Relaxed surfaces of CaGe2O5 (Pbcn)

Miller indices refer to the conventional cell with roughly a = 13.7 Å, b = 5.4 Å, c = 9.6 Å. A slab's termination, or an adsorbate's site, needn't be the most stable one. Unless it was free, the lattice is the bulk crystal's, which may come from another functional.

A (012) slab (24 Ca, 48 Ge and 120 O atoms), relaxed in r2SCAN with the first 84 atoms held:
192
Lattice="13.6272 0 0 0 14.4122 0 0 0 27.9804" pbc="T T F"
Ge 11.234 2.082 11.828
Ge 9.207 9.24 11.785
O 7.882 10.71 11.827
Ge 4.912 12.613 11.897
O 3.173 12.592 11.98
O 5.548 14.271 12.005
O 3.641 5.516 12.098
Ge 1.902 5.596 12.068
O 7.882 3.875 12.163
O 5.548 7.305 12.222
O 12.362 10.516 12.173
O 1.069 13.946 12.232
Ge 8.715 12.225 12.327
O 10.454 12.305 12.297
O 12.362 3.55 12.39
O 9.986 5.229 12.415
Ge 11.725 5.208 12.498
Ge 4.42 1.327 12.567
O 1.069 7.111 12.568
Ge 2.393 8.581 12.61
O 3.757 9.805 12.841
Ca 7.946 0.982 12.944
O 8.146 8.097 12.888
O 9.87 2.434 13.024
Ca 12.495 8.24 12.99
O 12.295 1.098 13.075
O 1.333 4.291 13.112
O 3.757 2.955 13.164
Ca 5.681 4.407 13.244
Ca 1.132 11.562 13.197
O 9.87 9.996 13.346
O 5.481 11.704 13.3
Ge 9.207 4.062 13.621
Ge 11.234 11.221 13.578
O 12.558 12.69 13.619
Ge 1.902 0.181 13.69
O 3.641 0.16 13.773
O 1.265 1.839 13.798
O 3.173 7.496 13.89
Ge 4.912 7.577 13.861
O 5.745 1.514 14.025
O 12.558 5.855 13.956
O 1.265 9.285 14.015
O 8.079 12.496 13.966
Ge 11.725 14.205 14.119
O 9.986 14.286 14.09
O 8.079 5.53 14.183
O 10.454 7.209 14.207
Ge 8.715 7.188 14.291
Ge 2.393 3.307 14.359
O 5.745 9.091 14.361
Ge 4.42 10.561 14.403
O 3.057 11.785 14.634
Ca 12.495 2.962 14.736
O 12.295 10.077 14.681
O 10.571 4.414 14.816
Ca 7.946 10.22 14.783
O 8.146 3.078 14.868
O 5.481 6.271 14.905
O 3.057 4.935 14.957
Ca 1.132 6.387 15.037
Ca 5.681 13.542 14.99
O 10.571 11.976 15.139
O 1.333 13.684 15.092
O 7.882 0.258 15.412
Ge 11.234 6.042 15.414
Ge 9.207 13.201 15.37
Ge 4.912 2.161 15.482
O 3.173 2.14 15.566
O 5.548 3.819 15.59
O 7.882 7.836 15.748
O 3.641 9.476 15.683
Ge 1.902 9.557 15.654
O 12.362 0.064 15.758
O 1.069 3.494 15.817
O 5.548 11.265 15.807
Ge 8.715 1.773 15.912
O 10.454 1.853 15.883
O 12.362 7.51 15.975
O 9.986 9.189 16
Ge 11.725 9.168 16.083
Ge 4.42 5.287 16.152
O 1.069 11.071 16.154
Ge 2.393 12.541 16.195
O 11.631 11.968 6.96
Ca 12.846 10.252 7.524
O 1.847 4.653 7.774
O 12.442 2.652 7.885
O 8.565 9.906 8.006
Ca 13.305 4.642 8.215
Ge 11.337 12.73 8.428
O 12.938 6.805 8.659
O 1.063 9.969 8.713
O 10.026 1.163 8.772
O 11.316 9.161 8.784
Ge 11.766 1.479 8.884
O 12.316 14.147 8.88
Ge 2.931 4.779 9.047
Ge 9.464 8.867 8.994
O 10.005 7.063 9.147
O 9.703 12.991 9.114
O 4.19 3.539 9.22
O 3.78 6.312 9.269
O 7.315 3.626 9.474
Ca 7.824 11.495 9.492
Ca 1.154 7.879 9.612
O 12.267 11.652 9.645
O 3.746 10.32 9.685
Ge 11.708 7.326 9.849
Ge 2.125 10.699 9.908
O 1.619 12.559 9.852
Ge 9.348 0.125 10.108
Ge 5.669 3.673 10.177
O 8.179 8.568 10.344
O 12.558 1.775 10.518
O 10.259 3.196 10.538
O 1.616 4.835 10.452
Ge 11.81 10.123 10.494
O 10.013 10.31 10.486
O 5.717 11.901 10.547
O 12.838 8.61 10.619
O 8.113 1.346 10.676
Ge 8.521 3.055 10.665
O 5.844 5.355 10.764
Ge 4.444 6.559 10.949
Ge 2.337 13.723 10.944
O 12.289 6.002 11.047
Ca 8.521 6.42 11.01
O 2.969 0.953 11.103
O 3.134 7.863 11.075
O 8.22 13.406 11.136
Ca 5.344 9.762 11.158
O 10.577 0.4 11.349
Ca 12.424 13.43 11.251
O 5.533 2.532 11.506
O 10.551 7.997 11.537
O 1.509 9.929 11.47
Ca 0.798 2.582 11.592
Ca 7.611 4.787 16.389
O 3.737 13.785 16.443
O 12.347 4.837 16.475
O 8.323 11.852 16.51
O 3.763 6.969 16.631
Ca 5.61 8.352 16.73
O 1.406 8.375 16.844
Ca 12.158 12.02 16.822
O 5.475 1.368 16.933
O 9.783 6.416 16.878
O 9.947 13.919 16.905
Ge 11.257 0.81 17.032
Ca 1.708 0.949 16.97
Ge 9.151 8.058 17.036
O 12.658 2.014 17.216
Ge 1.707 4.314 17.316
O 1.299 6.023 17.305
O 3.445 4.173 17.443
O 12.531 9.88 17.434
O 6.024 13.171 17.361
O 8.429 2.534 17.529
O 5.745 5.594 17.462
O 3.199 11.471 17.494
Ge 4.996 11.658 17.487
O 1.365 13.213 17.637
Ge 12.482 3.697 17.803
Ge 2.535 7.244 17.873
Ge 4.894 0.043 18.132
O 8.433 9.222 18.128
Ge 8.938 11.082 18.073
O 5.454 10.13 18.335
O 10.559 11.461 18.295
Ca 7.967 13.902 18.369
O 0.502 3.743 18.507
Ca 1.01 10.286 18.489
O 10.594 1.057 18.712
O 3.192 0.306 18.834
O 11.004 3.83 18.76
Ge 9.744 2.59 18.934
O 2.889 8.79 18.866
Ge 2.651 12.915 18.986
Ge 4.952 5.89 19.097
O 5.503 7.634 19.1
O 3.212 6.206 19.209
O 4.502 12.621 19.197
O 6.124 0.564 19.321
O 7.877 11.813 19.268
Ge 4.523 9.051 19.552
Ca 6.491 2.727 19.766
O 1.752 11.875 19.975
O 5.628 4.717 20.095
O 8.66 2.716 20.206
Ca 6.033 11.529 20.456
O 4.817 9.813 21.02

A (012) slab (40 Ca, 80 Ge and 200 O atoms), relaxed in r2SCAN with the first 84 atoms held:
320
Lattice="13.6272 0 0 0 14.4122 0 0 0 35.151" pbc="T T F"
O 7.882 0.258 15.412
Ge 11.234 6.042 15.414
Ge 9.207 13.201 15.37
Ge 4.912 2.161 15.482
O 3.173 2.14 15.566
O 5.548 3.819 15.59
O 7.882 7.836 15.748
O 3.641 9.476 15.683
Ge 1.902 9.557 15.654
O 12.362 0.064 15.758
O 1.069 3.494 15.817
O 5.548 11.265 15.807
Ge 8.715 1.773 15.912
O 10.454 1.853 15.883
O 12.362 7.51 15.975
O 9.986 9.189 16
Ge 11.725 9.168 16.083
Ge 4.42 5.287 16.152
O 1.069 11.071 16.154
Ge 2.393 12.541 16.195
O 3.757 13.765 16.427
Ca 7.946 4.942 16.529
O 8.146 12.057 16.473
O 9.87 6.394 16.609
Ca 12.495 12.2 16.576
O 12.295 5.058 16.661
O 3.757 6.915 16.749
O 1.333 8.251 16.698
Ca 1.132 1.11 16.783
Ca 5.681 8.367 16.829
O 5.481 1.252 16.885
O 9.87 13.956 16.932
Ge 11.234 0.769 17.163
O 12.558 2.238 17.205
Ge 9.207 8.023 17.206
Ge 1.902 4.142 17.275
O 3.641 4.12 17.358
O 1.265 5.799 17.383
Ge 4.912 11.537 17.446
O 12.558 9.816 17.541
O 3.173 11.456 17.476
O 8.079 2.044 17.551
O 5.745 5.474 17.61
O 1.265 13.245 17.6
O 9.986 3.834 17.675
Ge 11.725 3.753 17.705
O 8.079 9.49 17.768
O 10.454 11.169 17.793
Ge 2.393 7.267 17.945
Ge 8.715 11.148 17.876
O 5.745 13.052 17.946
Ge 4.42 0.109 17.988
O 3.057 1.333 18.219
Ca 12.495 6.922 18.322
O 12.295 14.037 18.266
O 10.571 8.374 18.402
Ca 7.946 14.18 18.368
O 8.146 7.038 18.453
O 3.057 8.895 18.542
O 5.481 10.231 18.49
Ca 5.681 3.09 18.575
Ca 1.132 10.347 18.622
O 10.571 1.524 18.724
O 1.333 3.232 18.678
Ge 9.207 2.749 18.956
O 7.882 4.218 18.997
Ge 11.234 10.003 18.999
Ge 4.912 6.122 19.068
O 3.173 6.1 19.151
O 5.548 7.78 19.176
Ge 1.902 13.517 19.239
O 12.362 4.024 19.344
O 7.882 11.796 19.334
O 3.641 13.436 19.268
O 5.548 0.813 19.393
O 1.069 7.454 19.403
Ge 8.715 5.733 19.497
O 10.454 5.814 19.468
O 12.362 11.47 19.561
O 9.986 13.149 19.585
O 1.069 0.619 19.739
Ge 4.42 9.247 19.737
Ge 11.725 13.128 19.669
Ge 2.393 2.089 19.781
O 11.686 11.753 7.018
Ca 12.743 9.904 7.548
O 12.348 2.709 7.888
O 1.633 4.573 7.864
O 8.475 9.721 7.906
Ge 11.413 12.663 8.405
Ca 13.118 4.706 8.462
O 12.867 7.019 8.603
O 10.014 1.107 8.748
Ge 11.752 1.456 8.835
O 0.941 9.942 8.761
O 12.343 14.131 8.792
Ge 9.306 8.639 8.895
O 11.097 9.107 8.908
O 4.195 3.533 9.087
Ge 2.787 4.628 9.077
O 9.887 6.92 9.081
O 9.758 12.934 9.053
O 7.286 3.574 9.446
O 3.451 6.22 9.431
O 3.652 10.528 9.446
Ca 8.04 11.346 9.47
O 12.266 11.673 9.718
Ge 11.603 7.396 9.833
Ca 1.114 7.884 9.783
Ge 2.035 10.778 9.837
O 1.49 12.556 10.022
Ge 9.375 0.047 10.077
Ge 5.627 3.719 10.086
O 8.183 8.633 10.36
O 12.54 1.735 10.489
O 10.204 3.137 10.497
Ge 8.468 2.957 10.626
O 1.621 4.433 10.562
O 5.834 5.42 10.614
Ge 11.764 10.216 10.598
O 6.068 11.772 10.556
O 8.099 1.239 10.654
O 12.721 8.677 10.702
O 10.005 10.431 10.711
O 12.236 5.888 10.803
Ca 5.101 9.74 10.871
O 3.048 0.873 11.024
Ge 4.404 6.546 10.979
O 3.392 8.077 10.996
Ge 2.474 13.618 11.047
Ca 8.453 6.402 11.055
O 8.287 13.271 11.103
Ca 12.554 13.522 11.224
O 10.582 0.364 11.328
O 5.482 2.606 11.449
O 10.474 7.861 11.463
O 1.561 9.922 11.45
O 3.6 12.46 11.616
Ca 0.779 2.491 11.669
Ge 11.18 2.093 11.764
Ge 5.339 12.659 11.827
Ge 9.22 9.199 11.873
Ge 1.946 5.403 12.05
O 3.696 5.37 12.105
O 1.238 7.021 12.107
O 5.588 7.385 12.145
O 5.706 14.379 12.069
O 7.885 3.739 12.156
O 7.977 10.598 12.203
O 12.448 10.642 12.244
O 10.002 5.182 12.327
Ge 11.754 5.211 12.349
O 1.186 13.783 12.343
Ge 4.437 1.362 12.414
O 12.313 3.522 12.379
Ge 8.791 12.164 12.358
O 10.511 12.338 12.402
Ge 2.498 8.687 12.532
O 3.833 9.9 12.841
O 8.165 8.031 12.91
Ca 7.928 0.862 12.96
O 3.482 2.853 12.988
Ca 12.213 8.301 13.025
O 12.32 1.07 13.052
O 9.929 2.401 13.055
O 1.236 4.347 13.26
Ca 5.787 4.292 13.255
Ca 0.896 11.374 13.283
O 10.134 9.813 13.38
O 5.523 11.852 13.412
O 3.617 0.133 13.569
Ge 9.224 4.028 13.568
Ge 11.29 11.227 13.622
O 3.221 7.499 13.743
O 12.602 12.721 13.717
Ge 1.909 0.188 13.799
O 12.554 5.952 13.792
Ge 4.977 7.619 13.811
O 1.177 1.791 13.881
O 8.091 12.601 13.942
O 5.673 1.625 13.975
O 1.288 9.168 13.99
Ge 11.727 14.221 14.128
O 9.997 14.312 14.125
O 8.089 5.47 14.17
O 10.425 7.167 14.216
Ge 8.69 7.137 14.315
Ge 2.357 3.291 14.384
O 5.752 9.096 14.428
Ge 4.443 10.618 14.395
Ca 7.862 10.222 14.642
O 3.013 11.798 14.609
Ca 12.38 2.91 14.736
O 10.59 4.426 14.78
O 12.382 10.14 14.763
O 8.162 3.065 14.855
O 3.078 4.915 14.934
O 5.474 6.273 14.856
Ca 1.13 6.395 15.006
Ca 5.705 13.548 14.995
O 10.556 11.96 15.154
O 1.336 13.722 15.177
O 8.149 1.568 19.974
O 3.742 3.329 19.997
Ca 7.943 8.895 20.145
Ca 12.519 1.741 20.156
O 9.891 10.374 20.217
O 12.287 9.016 20.295
O 1.348 12.224 20.296
O 5.569 5.15 20.388
O 3.776 10.864 20.371
Ca 5.566 12.38 20.415
O 9.827 3.491 20.542
Ca 1.048 5.067 20.509
O 12.566 6.193 20.723
Ge 11.257 4.672 20.756
Ge 1.876 8.153 20.836
Ge 9.17 11.998 20.767
O 3.611 8.122 20.935
O 3.184 0.978 21.026
Ge 4.913 1.068 21.023
O 1.276 9.819 20.981
O 1.277 2.688 21.209
O 8.101 6.122 21.161
O 12.487 13.665 21.176
Ge 11.79 7.671 21.34
O 7.99 13.499 21.27
Ge 8.722 0.69 21.352
O 5.788 2.568 21.434
O 10.035 7.791 21.408
O 5.74 9.338 21.359
Ge 4.477 4.063 21.529
O 10.43 0.745 21.582
Ge 2.411 11.262 21.583
O 12.336 3.438 21.739
O 3.321 5.476 21.771
Ca 7.709 3.916 21.868
O 8.05 10.942 21.891
Ca 12.6 10.998 21.895
Ca 5.4 6.988 22.126
O 3.116 12.888 22.096
O 5.507 14.22 22.099
Ca 1.115 0.016 22.191
O 1.351 7.258 22.241
O 10.295 12.436 22.163
O 10.647 5.39 22.31
Ge 9.312 6.603 22.619
O 3.697 2.952 22.749
Ge 11.25 13.928 22.737
O 8 1.507 22.808
Ge 1.977 3.126 22.793
O 3.189 10.107 22.824
Ge 4.941 10.079 22.802
O 5.5 11.767 22.772
O 5.634 4.647 22.907
O 1.163 4.692 22.948
O 12.401 7.904 23.006
O 8.052 8.269 23.044
O 10.509 9.92 23.046
O 1.071 11.55 22.994
O 12.519 0.911 23.082
Ge 8.76 9.886 23.101
Ge 12.153 2.63 23.324
Ge 2.406 6.09 23.278
Ge 4.366 13.197 23.387
O 10.414 2.83 23.535
Ca 7.593 12.799 23.482
O 8.375 5.368 23.701
O 3.661 7.429 23.688
O 12.295 12.684 23.702
O 3.768 0.513 23.823
Ca 5.74 1.768 23.926
O 1.474 2.019 24.048
O 9.861 0.004 24.127
Ge 9.288 1.672 24.104
Ca 1.639 8.888 24.096
O 10.206 7.213 24.155
Ge 11.218 8.743 24.172
Ca 11.914 5.549 24.28
O 5.422 9.401 24.348
O 3.191 4.859 24.44
O 5.907 6.612 24.449
O 12.647 9.869 24.537
Ge 1.654 12.333 24.525
O 1.286 14.05 24.497
O 12.882 3.517 24.595
Ge 4.95 5.073 24.553
O 8.434 10.857 24.589
O 3.39 12.152 24.654
O 5.726 13.555 24.662
O 1.37 6.656 24.791
Ge 2.561 0.831 25.074
O 8.304 2.734 25.129
Ge 12.441 11.571 25.065
Ge 8.849 4.512 25.314
Ge 4.789 7.894 25.318
O 5.452 3.616 25.433
Ca 7.928 7.406 25.368
Ca 1.227 3.943 25.681
O 10.466 4.762 25.705
O 10.265 9.07 25.72
O 0.472 11.716 25.705
O 2.944 2.356 26.098
O 3.074 8.369 26.07
Ge 9.601 10.661 26.074
O 11.008 11.757 26.064
O 4.284 6.182 26.243
Ge 2.492 6.65 26.256
Ge 4.938 13.833 26.316
O 5.53 1.158 26.359
O 7.754 5.348 26.39
O 3.201 14.183 26.403
O 6.053 8.271 26.548
Ge 4.6 2.626 26.746
Ca 6.304 10.584 26.689
O 1.661 5.568 27.245
O 8.446 10.717 27.287
O 5.534 12.581 27.263
Ca 5.929 5.385 27.603
O 4.872 3.536 28.133

A (011) slab (24 Ca, 48 Ge and 120 O atoms), relaxed in r2SCAN with the first 96 atoms held:
192
Lattice="11.0498 0 0 0 13.6272 0 0 0 30.6088" pbc="T T F"
Ge 2.774 2.393 12.024
O 5.999 7.882 12.03
Ge 8.267 2.393 12.08
O 8.815 8.146 12.186
O 6.295 12.362 12.295
Ca 3.222 12.495 12.269
Ca 8.713 12.495 12.329
O 3.155 8.146 12.431
O 0.232 12.558 12.469
O 0.614 8.079 12.578
O 7.184 3.757 12.696
Ge 4.221 4.912 12.715
O 4.269 3.173 12.786
O 1.875 10.571 12.815
O 9.709 3.173 12.939
Ge 9.623 4.912 12.938
Ge 4.729 8.715 12.995
O 4.643 10.454 12.993
O 1.427 3.057 13.117
O 10.083 10.454 13.146
Ge 10.13 8.715 13.218
O 7.167 9.87 13.236
O 2.688 5.548 13.355
O 3.07 1.069 13.464
O 0.147 5.481 13.502
Ca 5.638 1.132 13.603
O 8.057 1.265 13.638
Ca 0.08 1.132 13.664
O 5.537 5.481 13.746
O 8.352 5.745 13.902
Ge 0.528 11.234 13.909
Ge 6.084 11.234 13.852
Ge 1.482 4.42 14.362
Ge 6.976 4.42 14.418
O 4.708 12.558 14.368
O 7.524 12.295 14.524
Ca 1.931 7.946 14.607
O 5.003 8.079 14.633
Ca 7.422 7.946 14.667
O 9.99 7.882 14.807
O 1.864 12.295 14.769
O 10.372 12.362 14.916
O 5.893 3.057 15.035
Ge 2.93 1.902 15.053
O 2.977 3.641 15.125
O 0.583 9.87 15.154
Ge 8.332 1.902 15.276
O 8.418 3.641 15.278
O 3.351 9.986 15.331
Ge 3.437 11.725 15.333
O 0.136 3.757 15.455
O 8.792 9.986 15.484
O 5.876 10.571 15.574
Ge 8.839 11.725 15.556
O 1.397 1.265 15.693
O 9.905 1.333 15.84
O 1.779 5.745 15.802
Ca 4.347 5.681 15.941
O 6.766 5.548 15.976
Ca 9.838 5.681 16.002
O 4.245 1.333 16.084
O 7.061 1.069 16.24
Ge 4.793 9.207 16.19
Ge 10.287 9.207 16.247
Ge 0.191 2.393 16.7
O 3.417 7.882 16.706
Ge 5.685 2.393 16.757
O 6.232 8.146 16.863
Ca 0.639 12.495 16.945
O 3.712 12.362 16.971
Ca 6.131 12.495 17.006
O 0.572 8.146 17.107
O 8.699 12.558 17.145
O 9.081 8.079 17.254
O 4.602 3.757 17.373
Ge 1.639 4.912 17.391
O 1.686 3.173 17.463
O 10.342 10.571 17.492
O 7.126 3.173 17.616
Ge 7.04 4.912 17.614
Ge 2.146 8.715 17.671
O 2.06 10.454 17.669
O 9.894 3.057 17.793
O 7.5 10.454 17.822
Ge 7.548 8.715 17.894
O 4.585 9.87 17.912
O 0.106 5.548 18.031
O 0.487 1.069 18.14
O 8.614 5.481 18.178
Ca 3.056 1.132 18.279
Ca 8.547 1.132 18.34
O 5.474 1.265 18.314
O 2.954 5.481 18.422
Ge 3.502 11.234 18.528
O 5.77 5.745 18.579
Ge 8.995 11.234 18.585
O 6.241 8.316 7.416
O 2.221 7.879 7.529
O 3.805 11.114 7.873
Ca 5.627 12.528 7.922
Ca 4.129 8.758 8.025
O 7.271 10.819 8.189
Ge 7.447 8.979 8.375
O 9.233 9.459 8.541
O 5.931 0.921 8.724
O 3.229 5.632 8.702
Ge 1.77 6.773 8.72
O 10.411 1.295 8.862
O 8.555 5.633 9.013
O 0.265 5.965 9.009
Ca 8.26 1.067 9.341
O 5.141 3.405 9.434
Ge 8.711 11.067 9.37
Ge 3.202 11.266 9.477
Ge 3.879 4.522 9.848
Ge 9.513 4.485 9.825
O 10.105 12.121 9.779
Ca 9.977 7.679 9.896
O 7.561 8.073 9.949
O 7.478 12.563 9.866
Ge 5.384 1.77 10.142
O 4.565 12.299 10.138
O 3.134 9.713 10.233
O 1.918 12.26 10.191
O 10.999 3.617 10.27
Ge 10.963 1.813 10.378
O 8.335 3.231 10.355
O 1.674 7.524 10.376
O 5.984 10.004 10.523
O 0.432 9.895 10.625
Ge 6.146 11.702 10.715
O 2.598 3.808 10.8
Ge 0.383 11.626 10.883
O 3.95 1.268 11.025
Ca 7.038 5.925 10.951
O 8.433 10.513 11.027
O 4.682 5.524 11.106
O 1.319 1.346 11.318
O 6.72 1.476 11.33
O 9.605 5.612 11.33
Ca 1.112 5.532 11.395
O 9.53 1.106 11.454
Ge 1.856 9.034 11.483
Ge 7.322 9.113 11.535
Ge 4.447 4.514 19.073
Ge 9.913 4.593 19.126
Ca 10.657 8.095 19.214
O 2.239 12.521 19.155
O 2.164 8.016 19.279
O 5.049 12.151 19.278
O 10.45 12.281 19.291
O 7.087 8.103 19.503
O 3.336 3.114 19.582
O 7.819 12.36 19.583
Ge 0.336 2.002 19.725
Ca 4.731 7.702 19.657
O 9.171 9.819 19.809
Ge 5.623 1.925 19.894
O 0.287 3.732 19.983
O 5.785 3.623 20.085
O 10.095 6.104 20.233
Ge 0.806 11.815 20.231
O 0.77 10.01 20.338
O 3.434 10.397 20.254
O 9.851 1.367 20.418
O 8.635 3.914 20.375
O 7.204 1.328 20.471
Ge 6.385 11.857 20.467
O 4.291 1.064 20.743
O 4.208 5.555 20.66
Ca 1.792 5.949 20.712
O 1.664 1.506 20.83
Ge 2.256 9.142 20.784
Ge 7.89 9.105 20.761
Ge 8.567 2.362 21.132
Ge 3.058 2.56 21.239
O 6.628 10.222 21.175
Ca 3.509 12.56 21.267
O 0.454 7.662 21.6
O 3.214 7.994 21.596
O 1.358 12.332 21.747
Ge 9.999 6.854 21.889
O 8.54 7.995 21.907
O 5.838 12.707 21.885
O 2.536 4.169 22.068
Ge 4.322 4.648 22.234
O 4.498 2.808 22.419
Ca 7.64 4.87 22.584
Ca 6.142 1.1 22.687
O 7.964 2.513 22.736
O 9.548 5.748 23.08
O 5.528 5.312 23.193
